Relaxed structures: TiSe5

The amount of Te in TiSe5 was varied, by putting it in place of one Se atom (3-fold site) in cells of 36, 24 and 12 atoms. In each cell the atoms and the lattice relaxed.

TiSe5 (Cmcm), relaxed in rVV10:
{"group": "Cmcm", "cell": {"a": 3.628, "b": 13.474, "c": 12.365}, "sites": [["Se", "4c", 0, 0.1727, 0.25], ["Se", "8f", 0, 0.2855, 0.5635], ["Se", "8f", 0, 0.4324, 0.1536], ["Ti", "4c", 0, 0.1815, 0.75]]}

Te substituting for Se (3-fold site) in TiSe5 (Cmcm), 3.33% Te, relaxed in r2SCAN+D3(BJ):
36
Lattice="-5.358 -6.7451 0.0546 5.358 -6.7451 0.0546 0 -0.1019 12.1669" pbc="T T T"
Se -1.786 -2.941 0.807
Se 1.786 -2.937 0.81
Se 0 -9.686 0.861
Se -3.572 -5.855 1.898
Se -0.004 -5.85 1.883
Se 3.576 -5.85 1.883
Ti -0.001 -11.075 3.118
Se -1.789 -9.159 3.133
Se 1.786 -9.152 3.12
Ti -1.785 -4.33 3.064
Ti 1.786 -4.344 3.058
Se 0.003 -2.414 3.079
Se -3.572 -5.851 4.226
Se -0.003 -5.87 4.212
Se 3.575 -5.87 4.212
Se -1.779 -2.958 5.339
Se 1.786 -3.011 5.344
Se -0.007 -9.703 5.393
Se -1.772 -10.639 6.946
Se 1.786 -10.595 6.919
Se -0.014 -3.894 6.891
Te -3.572 -7.569 7.895
Se 0.029 -7.731 8.083
Se 3.543 -7.731 8.083
Se 1.786 -4.428 9.127
Se -0.003 -11.192 9.206
Ti -1.769 -9.263 9.22
Ti 1.786 -9.278 9.229
Se -1.783 -4.446 9.152
Ti -0.017 -2.518 9.165
Se -3.572 -7.751 10.405
Se 0.007 -7.755 10.41
Se 3.565 -7.755 10.41
Se 0.005 -3.918 11.425
Se -1.791 -10.663 11.479
Se 1.786 -10.679 11.481

Te substituting for Se (3-fold site) in TiSe5 (Cmcm), 3.33% Te, relaxed in rVV10:
36
Lattice="-5.4582 -6.7685 0.0474 5.4582 -6.7685 0.0474 0 -0.0876 12.3857" pbc="T T T"
Se -1.82 -2.929 0.819
Se 1.819 -2.928 0.821
Se 0 -9.698 0.866
Se -3.639 -5.876 1.928
Se -0.005 -5.871 1.909
Se 3.644 -5.871 1.909
Ti 1.819 -4.354 3.109
Ti -1.819 -4.337 3.117
Se 0.004 -2.383 3.127
Ti -0.001 -11.106 3.164
Se -1.823 -9.152 3.175
Se 1.819 -9.144 3.165
Se -3.639 -5.866 4.312
Se -0.004 -5.889 4.294
Se 3.643 -5.889 4.294
Se 1.819 -2.998 5.431
Se -1.811 -2.935 5.427
Se -0.009 -9.704 5.475
Se 1.819 -10.638 7.031
Se -0.015 -3.922 7.012
Se -1.804 -10.69 7.06
Te -3.639 -7.583 8.015
Se 0.029 -7.742 8.209
Se 3.61 -7.742 8.209
Se -1.816 -4.485 9.311
Se 1.819 -4.468 9.291
Ti -0.019 -2.52 9.326
Se -0.003 -11.253 9.358
Ti -1.801 -9.288 9.373
Ti 1.819 -9.301 9.381
Se -3.639 -7.767 10.582
Se 0.007 -7.767 10.59
Se 3.632 -7.767 10.59
Se 0.004 -3.943 11.623
Se -1.824 -10.711 11.671
Se 1.819 -10.726 11.674

Te substituting for Se (3-fold site) in TiSe5 (Cmcm), 5% Te, relaxed in r2SCAN+D3(BJ):
24
Lattice="-1.7931 6.7726 -0.0689 7.1622 -0.0028 -0.0003 -3.5806 0.1304 -12.134" pbc="T T T"
Se -3.582 3.934 -11.387
Se -0.001 3.939 -11.377
Se -1.79 1.015 -10.319
Se 1.786 1.013 -10.319
Ti 0 2.529 -9.14
Ti 3.579 2.522 -9.147
Se -1.791 4.452 -9.129
Se 1.791 4.451 -9.127
Se -1.792 1.003 -7.989
Se 1.789 0.998 -7.99
Se 0.005 3.907 -6.871
Se 3.576 3.879 -6.882
Se -1.784 3.011 -5.336
Se 1.78 2.986 -5.317
Te 3.58 6.061 -4.358
Se -0.001 5.897 -4.181
Se 0.003 2.434 -3.074
Se 3.575 2.449 -3.086
Ti -1.78 4.357 -3.048
Ti 1.778 4.36 -3.044
Se -0.002 5.867 -1.854
Se 3.582 5.864 -1.851
Se 1.793 2.94 -0.805
Se 5.367 2.935 -0.808

Te substituting for Se (3-fold site) in TiSe5 (Cmcm), 5% Te, relaxed in rVV10:
24
Lattice="-1.8272 6.7954 -0.0625 7.2953 -0.0036 -0.0003 -3.6472 0.1176 -12.349" pbc="T T T"
Se -3.648 3.953 -11.583
Se -0.001 3.958 -11.573
Se -1.823 1.001 -10.498
Se 1.818 1 -10.5
Ti 0 2.531 -9.296
Ti 3.645 2.521 -9.304
Se -1.825 4.492 -9.292
Se 1.825 4.491 -9.29
Se -1.825 0.997 -8.112
Se 1.821 0.99 -8.114
Se 0.005 3.941 -6.994
Se 3.64 3.908 -7.006
Se -1.816 2.999 -5.427
Se 1.813 2.97 -5.405
Te 3.647 6.082 -4.439
Se -0.001 5.918 -4.259
Se 0.004 2.405 -3.127
Se 3.64 2.42 -3.14
Ti -1.812 4.365 -3.099
Ti 1.81 4.37 -3.093
Se -0.002 5.886 -1.876
Se 3.649 5.88 -1.874
Se 1.826 2.921 -0.819
Se 5.466 2.915 -0.822

Te substituting for Se (3-fold site) in TiSe5 (Cmcm), 10% Te, relaxed in r2SCAN+D3(BJ):
12
Lattice="-3.5943 0 0 -1.7971 6.8188 -0.0731 0 0.1438 -12.1375" pbc="T T T"
Se -3.594 3.948 -11.381
Se -1.797 1.023 -10.312
Ti -3.594 2.541 -9.144
Se -1.797 4.468 -9.147
Se -1.797 1.024 -7.982
Se -3.594 3.919 -6.884
Se -1.797 3.041 -5.328
Te -3.594 6.109 -4.324
Se -3.594 2.479 -3.1
Ti -1.797 4.386 -3.037
Se -3.594 5.89 -1.823
Se -1.797 2.948 -0.801

Te substituting for Se (3-fold site) in TiSe5 (Cmcm), 10% Te, relaxed in rVV10:
12
Lattice="-3.663 0 0 -1.8315 6.8477 -0.2077 0 0.3818 -12.3604" pbc="T T T"
Se -3.663 4.214 -11.64
Se -1.832 1.225 -10.63
Ti -3.663 2.728 -9.401
Se -1.832 4.696 -9.348
Se -1.832 1.175 -8.243
Se -3.663 4.077 -7.07
Se -1.832 3.123 -5.497
Te -3.663 6.216 -4.439
Se -3.663 2.525 -3.226
Ti -1.832 4.465 -3.14
Se -3.663 5.963 -1.883
Se -1.832 2.97 -0.891
